Relaxed structures: GaSb/InAs0.875Sb0.125 on GaSb(110)

Each layer is strained to the substrate's lattice, and an alloy is one quasirandom cell.

A superlattice of the two layers (As28Ga32In32Sb36), relaxed in r2SCAN:
128
Lattice="8.6394 0 0 0 12.218 0 0 0 34.7224" pbc="T T T"
Ga 0.004 0.119 1.015
Ga 4.314 6.212 1.034
Sb 6.497 4.718 1.108
Ga 0.007 6.249 1.065
Sb 2.14 10.771 1.119
Ga 4.319 0.028 1.152
Sb 2.143 4.721 1.154
Sb 6.503 10.773 1.153
Sb 8.636 1.63 3.206
Sb 8.635 7.749 3.25
Sb 4.325 7.753 3.21
Sb 4.324 1.63 3.255
Ga 2.158 3.151 3.274
Ga 6.482 3.168 3.252
Ga 2.151 9.265 3.284
Ga 6.489 9.277 3.314
Ga 0 0.11 5.384
Ga 4.32 0.116 5.422
Sb 2.164 4.681 5.428
Sb 6.476 4.682 5.421
Ga 0 6.201 5.394
Ga 4.32 6.217 5.377
Sb 2.162 10.804 5.431
Sb 6.477 10.807 5.455
Sb 0.001 1.634 7.555
Sb 4.318 1.637 7.58
Ga 2.16 3.162 7.594
Ga 6.48 3.16 7.589
Sb 0 7.736 7.556
Sb 4.319 7.738 7.551
Ga 2.158 9.267 7.587
Ga 6.481 9.264 7.597
Ga 0 0.105 9.718
Ga 4.319 0.099 9.726
Ga 0 6.215 9.719
Ga 4.319 6.214 9.716
Sb 2.159 4.689 9.752
Sb 6.48 4.688 9.751
Sb 2.159 10.791 9.752
Sb 6.481 10.793 9.753
Sb 0.001 1.635 11.878
Sb 4.318 1.636 11.875
Ga 2.159 3.164 11.918
Ga 6.479 3.163 11.922
Sb 0 7.739 11.878
Sb 4.319 7.739 11.879
Ga 2.158 9.267 11.922
Ga 6.48 9.264 11.913
Ga 0 0.107 14.033
Ga 4.319 0.104 14.019
Ga 0 6.217 14.034
Ga 4.319 6.218 14.039
Sb 2.159 4.687 14.088
Sb 6.479 4.689 14.094
Sb 2.159 10.795 14.09
Sb 6.479 10.8 14.066
Sb 4.322 1.627 16.166
Sb 8.635 1.624 16.192
Sb 4.323 7.748 16.191
Sb 8.635 7.746 16.182
Ga 6.48 9.28 16.235
Ga 2.159 3.14 16.25
Ga 6.478 3.153 16.269
Ga 2.157 9.268 16.27
As 2.163 4.466 18.312
As 2.161 10.587 18.35
As 6.478 10.587 18.309
As 6.474 4.462 18.351
In 0.004 5.972 18.37
In 4.313 5.99 18.393
In 0.002 12.115 18.422
In 4.318 12.119 18.382
In 6.485 8.947 20.377
As 4.301 1.451 20.511
In 6.483 2.947 20.537
In 2.156 2.986 20.503
As 0.021 7.484 20.512
In 2.151 9.037 20.498
As 0.019 1.447 20.564
As 4.298 7.489 20.554
In 4.223 12.099 22.607
As 2.143 4.508 22.681
As 6.498 4.504 22.688
In 4.322 6.008 22.746
In 8.638 6.044 22.716
As 2.128 10.537 22.682
Sb 6.501 10.539 22.653
In 0.084 12.196 22.747
As 0.019 1.443 24.938
Sb 4.311 1.426 24.903
In 6.568 3.033 24.879
In 2.082 3.056 24.887
As 0.017 7.505 24.924
As 4.303 7.501 24.931
In 2.162 9.058 24.887
In 6.477 8.988 24.96
As 2.148 4.495 27.078
As 6.493 4.494 27.077
In 0.012 6.006 27.101
In 4.309 5.987 27.095
As 2.144 10.554 27.075
As 6.5 10.556 27.076
In 0.007 12.115 27.099
In 4.319 12.038 27.173
In 2.155 2.971 29.222
In 6.486 2.952 29.231
In 2.148 9.035 29.229
In 6.492 8.962 29.157
As 0.014 1.437 29.258
As 4.307 1.442 29.254
As 0.018 7.497 29.26
As 4.303 7.498 29.261
As 2.147 4.502 31.388
As 6.495 4.5 31.382
As 2.134 10.548 31.392
Sb 6.493 10.55 31.422
In 4.222 12.12 31.381
In 0 6.028 31.451
In 4.322 6.004 31.458
In 0.084 12.195 31.462
In 6.572 3.044 33.57
In 2.076 3.091 33.606
In 2.162 9.072 33.588
As 0.025 1.457 33.66
Sb 4.304 1.453 33.685
As 0.023 7.506 33.672
As 4.297 7.5 33.662
In 6.477 8.98 33.71
